Relaxed surfaces of SiSb3Se6 (R3)

Miller indices refer to the conventional cell with roughly a = 6.9 Å, c = 23.0 Å. A slab's termination, or an adsorbate's site, needn't be the most stable one. Unless it was free, the lattice is the bulk crystal's, which may come from another functional.

A (0001) slab (12 Sb, 24 Se and 4 Si atoms, net moment 2 μB), relaxed in r2SCAN with the first 20 atoms held:
40
Lattice="6.7886 0 0 -0.1103 11.8436 0 0 0 30.3945" pbc="T T F"
Se 4.545 0.431 11.425
Se 1.095 6.353 11.425
Se 1.225 1.979 11.526
Se 4.225 4.058 11.523
Se 4.564 7.901 11.526
Se 0.776 9.98 11.523
Si 3.338 2.126 12.446
Si 6.677 8.048 12.446
Sb 6.706 0.159 12.899
Sb 3.257 6.081 12.899
Se 2.571 0.143 15.197
Se 5.91 6.064 15.197
Se 2.152 3.873 15.317
Se 5.491 9.795 15.317
Se 5.547 2.267 15.393
Se 2.098 8.188 15.393
Sb 3.346 2.076 16.733
Sb -0.025 4.129 16.72
Sb 6.685 7.998 16.733
Sb 3.314 10.051 16.72
Se 6.016 1.856 7.019
Se 2.044 4.401 7.238
Se 1.886 11.034 7.156
Se 5.455 5.79 7.355
Se 5.326 9.694 7.477
Sb 6.667 3.841 8.569
Sb 6.584 11.708 8.566
Sb 3.292 6.107 8.697
Sb 3.103 9.389 8.703
Se 1.354 6.005 19.133
Se 4.763 4.617 19.279
Se 4.832 0.136 19.722
Se 1.219 10.428 19.743
Se 4.385 8.098 19.809
Se 1.149 2.289 19.864
Si 3.344 6.057 20.31
Si 0.154 0.376 20.641
Sb 0.275 4.587 20.99
Sb 3.435 10.148 21.106
Se 2.712 5.531 22.355

A (10-14) slab (18 Sb, 36 Se and 6 Si atoms), relaxed in r2SCAN with the first 20 atoms held:
60
Lattice="6.7886 0 0 -0.135 22.4653 0 0 0 25.612" pbc="T T F"
Se 5.522 2.209 11.388
Se 5.455 13.442 11.388
Se 1.071 7.903 11.554
Se 1.003 19.136 11.554
Sb 3.321 1.116 12.185
Sb 3.253 12.348 12.185
Sb 3.232 6.656 12.386
Sb 3.164 17.889 12.386
Se 2.127 3.383 12.487
Se 2.06 14.616 12.487
Se 4.54 8.909 12.735
Se 4.472 20.142 12.735
Si 6.652 8.352 13.481
Si 6.585 19.584 13.481
Sb 6.738 2.556 13.648
Sb 6.671 13.788 13.648
Se 5.885 4.996 13.975
Se 5.818 16.229 13.975
Se 0.751 10.36 14.224
Se 0.683 21.593 14.224
Se 2.154 9.901 6.616
Se 2.086 21.134 6.616
Sb 6.612 8.859 6.743
Sb 6.544 20.092 6.743
Se 4.242 4.341 7.215
Se 4.174 15.574 7.214
Se 0.824 6.455 7.771
Se 0.756 17.688 7.771
Se 5.677 10.355 8.577
Se 5.609 21.588 8.576
Si 2.576 4.924 8.76
Si 2.508 16.157 8.76
Sb 5.985 4.848 9.064
Sb 3.113 9.822 9.064
Sb 5.917 16.081 9.063
Sb 3.045 21.055 9.064
Se 2.577 1.003 9.632
Se 2.509 12.235 9.632
Se 4.034 6.57 9.746
Se 3.966 17.803 9.746
Se 4.426 0.93 15.266
Se 1.772 6.813 15.305
Se 4.358 12.163 15.266
Se 1.705 18.046 15.305
Sb 6.539 5.289 16.441
Sb 6.471 16.522 16.441
Si 3.328 2.278 16.518
Si 3.261 13.511 16.519
Se 5.401 7.611 16.739
Se 5.333 18.844 16.739
Sb 0.424 10.565 16.802
Sb 0.357 21.799 16.802
Se 1.167 1.907 17.043
Se 1.099 13.139 17.043
Se 4.019 4.04 17.573
Sb 2.941 7.288 17.553
Se 3.951 15.273 17.572
Sb 2.873 18.521 17.553
Se 2.731 9.869 17.752
Se 2.664 21.103 17.752

A (10-14) slab (18 Sb, 36 Se and 6 Si atoms), relaxed in r2SCAN with the first 24 atoms held:
60
Lattice="13.1143 0 0 -6.2151 11.7162 0 0 0 26.8907" pbc="T T F"
Se 1.209 0.298 11.318
Se 4.659 6.156 11.318
Se 8.406 1.834 11.356
Se -1.259 7.693 11.356
Se 8.549 5.282 12.839
Se -1.116 11.14 12.839
Se 1.806 4.294 13.002
Se 5.255 10.152 13.002
Sb 8.611 2.85 13.719
Sb -1.054 8.708 13.719
Sb 3.927 5.63 13.789
Sb -5.737 11.488 13.789
Se -0.825 2.031 14.134
Se 6.053 2.909 14.081
Se 2.625 7.889 14.134
Se -3.612 8.767 14.081
Si 0.711 3.586 14.907
Si 4.16 9.444 14.907
Sb 5.654 0.568 15.114
Sb 9.104 6.426 15.114
Se -0.606 5.387 15.535
Se 2.844 11.245 15.535
Se 3.141 1.065 15.572
Se 6.591 6.923 15.572
Se 6.887 0.326 7.595
Se -2.78 6.185 7.595
Se 10.342 2.103 7.969
Se 0.684 7.958 7.971
Sb -1.222 4.184 8.092
Sb 2.231 10.043 8.095
Se 7.28 4.806 8.926
Se -2.384 10.664 8.929
Sb 5.863 0.39 9.995
Se 4.355 2.664 9.96
Sb 9.31 6.249 9.995
Se 7.803 8.522 9.959
Si 5.621 4.426 10.333
Si -4.044 10.283 10.334
Sb 10.864 1.666 10.48
Sb 1.2 7.524 10.484
Se -1.4 4.133 10.703
Se 2.047 9.993 10.706
Se 9.459 3.64 16.995
Se 3.194 4.537 16.969
Se -0.203 9.497 16.997
Se 6.651 10.395 16.971
Sb 3.382 2.064 17.933
Sb -1.644 4.985 17.913
Sb 6.83 7.922 17.933
Sb 1.808 10.844 17.914
Se 6.787 1.442 18.013
Se -2.877 7.301 18.012
Se 0.833 2.054 18.392
Se 4.28 7.915 18.385
Si 8.239 3.104 19.015
Si -1.421 8.959 19.017
Sb 4.171 5.452 19.189
Sb -5.486 11.306 19.193
Se 6.738 4.948 19.402
Se -2.919 10.811 19.397
